Relaxed surfaces of CaCdBeSF4O4 (I-4m2)

Miller indices refer to the conventional cell with roughly a = 7.0 Å, c = 6.2 Å. A slab's termination, or an adsorbate's site, needn't be the most stable one. Unless it was free, the lattice is the bulk crystal's, which may come from another functional.

A (100) slab (3 Be, 3 Ca, 3 Cd, 12 F, 12 O and 3 S atoms), relaxed in r2SCAN:
36
Lattice="6.0004 0 0 0 6.9495 0 0 0 24.4069" pbc="T T F"
F 3.987 0 7.551
O 3.584 3.475 7.561
F 1.948 1.205 8.633
O 5.467 2.308 8.639
O 5.467 4.642 8.639
F 1.948 5.744 8.633
Be 2.968 0 8.659
S 4.537 3.475 8.674
Ca 5.89 0 8.759
Cd 1.581 3.475 8.774
O 3.727 3.475 9.926
F 3.877 0 9.968
O 0.579 0 11.023
F 1.01 3.475 10.987
S 1.476 0 12.203
Cd 4.47 0 12.203
O 2.368 1.182 12.203
F 5.059 2.251 12.203
Be 0.027 3.475 12.203
Ca 3.047 3.475 12.203
F 5.059 4.699 12.203
O 2.368 5.767 12.203
O 0.579 0 13.384
F 1.01 3.475 13.42
F 3.877 0 14.439
O 3.727 3.475 14.481
Ca 5.89 0 15.648
Cd 1.581 3.475 15.633
Be 2.968 0 15.748
S 4.537 3.475 15.733
F 1.948 1.205 15.774
O 5.467 2.308 15.768
O 5.467 4.642 15.768
F 1.948 5.744 15.774
O 3.584 3.475 16.846
F 3.987 0 16.856

A (310) slab (5 Be, 5 Ca, 5 Cd, 20 F, 20 O and 5 S atoms), relaxed in r2SCAN with the first 24 atoms held:
60
Lattice="6.0004 0 0 -3.0002 10.9881 0 0 0 27.1846" pbc="T T F"
O 2.395 4.416 11.59
F -2.026 10.603 11.905
S 1.5 3.296 11.963
Cd 4.5 3.296 11.963
F 0.974 6.978 12.02
O 2.395 2.177 12.336
F 5.027 1.156 12.676
O 3.605 7.319 13.041
Be 0 0 13.061
Ca 3 0 13.061
O 0.605 3.669 13.082
F 2.026 9.832 13.447
O -0.605 8.811 13.787
F 3.974 4.01 14.103
F 0.974 0.385 14.218
S -1.5 7.692 14.16
Cd 1.5 7.692 14.16
O -0.605 6.573 14.533
F 2.026 5.551 14.874
O 3.605 0.726 15.239
Ca 0 4.395 15.259
Be 3 4.395 15.259
O 3.605 8.065 15.279
F 2.026 3.239 15.644
F 4.153 1.975 7.534
F 1.958 3.218 8.165
Be 3.055 2.231 8.564
O 0.658 9.498 8.645
Ca 0.049 2.167 8.72
F 2.119 0.978 8.979
O 2.522 10.968 9.304
F 1.018 6.196 9.735
S 1.599 9.863 9.706
F 3.982 2.674 9.81
Cd -1.351 9.894 9.809
O 2.54 8.752 10.04
F -0.989 7.71 10.411
O 0.605 2.914 10.847
Be 0.023 6.566 10.805
Ca 2.941 6.595 10.869
O 0.783 10.249 10.892
F -1.013 5.423 11.158
O -0.604 2.24 16.022
Cd 1.513 1.095 16.326
F 0.803 8.43 16.275
S 4.464 1.133 16.392
F 3.968 4.811 16.413
O 5.395 0.031 16.779
F -1.144 9.979 17.175
O 0.642 4.994 17.433
Ca 2.795 8.797 17.421
O 3.548 1.51 17.471
Be -0.113 8.835 17.52
F -1.14 7.69 17.934
O 2.214 6.694 18.256
Cd 4.433 5.527 18.508
S 1.43 5.474 18.609
F 0.896 9.217 18.567
O 2.458 4.494 19.045
O 0.404 5.725 19.653

A (110) slab (3 Be, 3 Ca, 3 Cd, 12 F, 12 O and 3 S atoms), relaxed in r2SCAN with the first 12 atoms held:
36
Lattice="5.7575 0 0 -2.6307 5.1213 0 0 0 29.0009" pbc="T T F"
O 2.633 1.199 12.424
O 0.494 3.923 12.424
S 2.879 0 13.258
Cd -1.315 2.561 13.258
O 4.057 0.329 14.092
O -0.93 4.792 14.092
F 0.32 2.179 14.853
F 2.806 2.943 14.853
Ca 0 0 15.715
Be 1.563 2.561 15.715
F 1.791 1.28 16.577
F 1.335 3.841 16.577
O 4.483 1.326 7.464
O -1.356 3.796 7.464
S -1.315 2.561 8.29
Cd 2.879 0 8.395
O 3.221 2.402 9.133
O -0.094 2.72 9.133
F 1.275 0.342 9.97
F 1.851 4.779 9.97
Be 0 0 10.815
Ca 1.563 2.561 10.8
F -0.21 1.279 11.677
F 3.337 3.842 11.677
O 4.668 1.358 17.329
O -1.541 3.764 17.329
Cd 2.879 0 18.178
S -1.315 2.561 18.162
O 3.254 2.258 18.991
O -0.127 2.863 18.991
F 1.307 0.3 19.837
F 1.82 4.822 19.837
Ca 1.563 2.561 20.574
Be 0 0 20.743
F -0.033 1.303 21.542
F 3.16 3.818 21.542
